Relaxed surfaces of BaTm2O4 (Cmcm)

Miller indices refer to the conventional cell with roughly a = 3.4 Å, b = 11.2 Å, c = 11.3 Å. A slab's termination, or an adsorbate's site, needn't be the most stable one. Unless it was free, the lattice is the bulk crystal's, which may come from another functional.

A (130) slab (10 Ba, 40 O and 20 Tm atoms), relaxed in r2SCAN:
70
Lattice="7.5053 0 0 0 11.307 0 0 0 27.4478" pbc="T T F"
Ba 3.14 2.827 7.832
O 5.709 2.827 7.938
O 0.988 1.094 8.308
O 0.988 4.559 8.308
Tm 6.325 0.873 8.613
Tm 6.325 4.78 8.613
O 4.036 0.081 8.911
O 4.036 5.573 8.911
Tm 1.835 6.366 9.092
Tm 1.835 10.594 9.092
O 2.523 8.48 9.163
Ba 5.159 8.48 9.175
O 7.15 6.763 9.316
O 7.15 10.198 9.316
Ba 0.941 2.827 10.414
O 3.491 2.827 10.419
O 6.245 1.177 10.708
O 6.245 4.477 10.708
Tm 4.07 0.811 10.992
Tm 4.07 4.843 10.992
O 1.833 5.703 11.213
O 1.833 11.257 11.213
Tm 7.06 6.482 11.479
Tm 7.06 10.478 11.479
O 4.937 6.797 11.779
O 4.937 10.163 11.779
O 0.226 8.48 11.958
Ba 2.848 8.48 11.955
Ba 6.124 2.827 12.924
O 1.238 2.827 12.991
O 3.956 1.152 13.215
O 3.956 4.501 13.215
Tm 1.805 0.784 13.491
Tm 1.805 4.869 13.491
O 7.069 0 13.724
O 7.069 5.653 13.724
Tm 4.827 6.437 13.957
Tm 4.827 10.523 13.957
O 2.677 6.806 14.233
O 2.677 10.155 14.233
Ba 0.509 8.48 14.524
O 5.395 8.48 14.457
Ba 3.784 2.827 15.493
O 6.407 2.827 15.49
O 1.696 1.144 15.668
O 1.696 4.51 15.668
Tm 7.077 0.829 15.969
Tm 7.077 4.825 15.969
O 4.799 0.05 16.234
O 4.799 5.604 16.234
Tm 2.563 6.464 16.456
Tm 2.563 10.496 16.456
O 0.388 6.83 16.739
O 0.388 10.13 16.739
O 3.142 8.48 17.029
Ba 5.691 8.48 17.033
O 6.988 1.109 18.131
O 6.988 4.544 18.131
Ba 1.474 2.827 18.273
O 4.109 2.827 18.285
Tm 4.798 0.713 18.356
Tm 4.798 4.941 18.356
O 2.597 5.734 18.537
O 2.597 11.226 18.537
Tm 0.307 6.527 18.835
Tm 0.307 10.434 18.835
O 5.644 6.748 19.14
O 5.644 10.213 19.14
O 0.924 8.48 19.51
Ba 3.492 8.48 19.616

A (131) slab (10 Ba, 40 O and 20 Tm atoms), relaxed in r2SCAN with the first 27 atoms held:
70
Lattice="7.5053 0 0 2.269 11.5781 0 0 0 27.8157" pbc="T T F"
O 7.069 3.645 11.839
Tm 4.83 4.37 12.243
O 2.666 4.639 12.618
Ba 3.875 0.53 12.841
O 3.966 10.395 12.765
O 6.471 0.512 12.925
Tm 9.308 9.994 12.992
Tm 4.83 8.339 13.118
O 7.069 9.167 13.055
O 5.397 6.243 13.185
Ba 7.993 6.225 13.269
O 2.666 7.938 13.345
O 1.697 2.116 13.492
Tm 7.039 2.385 13.867
O 4.8 3.11 14.271
Tm 2.561 3.834 14.676
O 7.902 4.103 15.051
O 9.202 9.86 15.198
Ba 3.875 11.572 15.273
Tm 7.039 9.458 15.425
O 6.471 11.554 15.357
O 4.8 8.631 15.488
O 3.128 5.707 15.618
Tm 2.561 7.803 15.55
Ba 5.724 5.689 15.702
O 7.902 7.402 15.777
O 6.933 1.58 15.924
Ba 0.886 1.667 7.883
O 3.451 1.656 7.987
O 8.515 11.513 7.991
Ba 5.092 7.632 8.155
O 2.742 7.66 8.19
Tm 6.347 11.198 8.257
Tm 9.364 9.56 8.395
O 4.136 10.354 8.354
O 7.192 9.098 8.506
O 6.228 3.24 8.708
Tm 4.067 3.4 9.064
O 1.756 4.051 9.576
Tm 7.127 4.752 9.929
O 4.921 5.188 10.157
O 1.248 1.064 10.426
Ba 6.213 1.085 10.417
O 6.268 10.99 10.376
Ba 2.754 6.724 10.601
O 7.653 6.762 10.628
O 9.33 9.717 10.611
Tm 4.092 10.553 10.556
Tm 7.087 8.858 10.692
O 4.956 8.476 10.877
O 4.008 2.634 11.047
Tm 1.835 2.895 11.431
Tm 4.817 1.825 16.231
O 2.546 2.513 16.712
Tm 7.849 3.348 17.131
O 5.644 3.583 17.515
O 6.96 9.324 17.576
Tm 4.796 8.885 17.73
O 2.59 8.123 17.758
Tm 7.791 7.267 17.887
Ba 9.081 10.904 17.917
O 8.369 5.224 18.048
O 5.637 6.96 18.146
O 4.194 10.979 18.055
O 4.758 0.983 18.26
Ba 3.39 5.262 18.379
Tm 2.514 1.44 18.654
O 7.829 1.973 18.869
Tm 5.615 2.525 19.291
O 3.628 2.955 19.775

A (110) slab (8 Ba, 32 O and 16 Tm atoms), relaxed in r2SCAN with the first 18 atoms held:
56
Lattice="5.7985 0 0 0 11.307 0 0 0 28.2742" pbc="T T F"
Ba 3.134 2.827 12.162
O 4.33 0 12.525
O 4.33 5.653 12.525
Ba 5.527 8.48 12.888
O 1.293 1.138 13.364
O 1.293 4.516 13.364
Tm 2.411 6.448 13.703
Tm 2.411 10.513 13.703
O 3.145 8.48 13.926
O 4.536 2.827 14.348
Tm 5.27 0.794 14.571
Tm 5.27 4.859 14.571
O 0.589 6.791 14.911
O 0.589 10.169 14.911
Ba 2.155 2.827 15.386
O 3.351 0 15.749
O 3.351 5.653 15.749
Ba 4.548 8.48 16.112
O 1.362 2.827 7.663
Tm 1.193 0.81 8.407
Tm 1.193 4.843 8.407
O 2.252 6.612 8.482
O 2.252 10.349 8.482
Ba 4.067 2.827 8.877
Ba 0.685 8.48 9.256
O 5.219 0.27 9.457
O 5.219 5.384 9.457
O 2.24 1.224 10.162
O 2.24 4.429 10.162
Tm 3.351 6.447 10.328
Tm 3.351 10.514 10.328
O 4.16 8.48 10.472
O 5.456 2.827 11.045
Tm 0.378 0.781 11.436
Tm 0.378 4.873 11.436
O 1.568 6.783 11.657
O 1.568 10.177 11.657
O 0.314 1.13 16.617
O 0.314 4.524 16.617
Tm 1.504 6.434 16.838
Tm 1.504 10.526 16.838
O 2.225 8.48 17.229
O 3.521 2.827 17.802
Tm 4.33 0.793 17.946
Tm 4.33 4.86 17.946
O 5.441 6.878 18.112
O 5.441 10.083 18.112
O 2.462 5.923 18.817
O 2.462 11.037 18.817
Ba 1.198 2.827 19.018
Ba 3.614 8.48 19.397
O 5.429 0.958 19.792
O 5.429 4.695 19.792
Tm 0.689 6.464 19.868
Tm 0.689 10.497 19.868
O 0.521 8.48 20.611
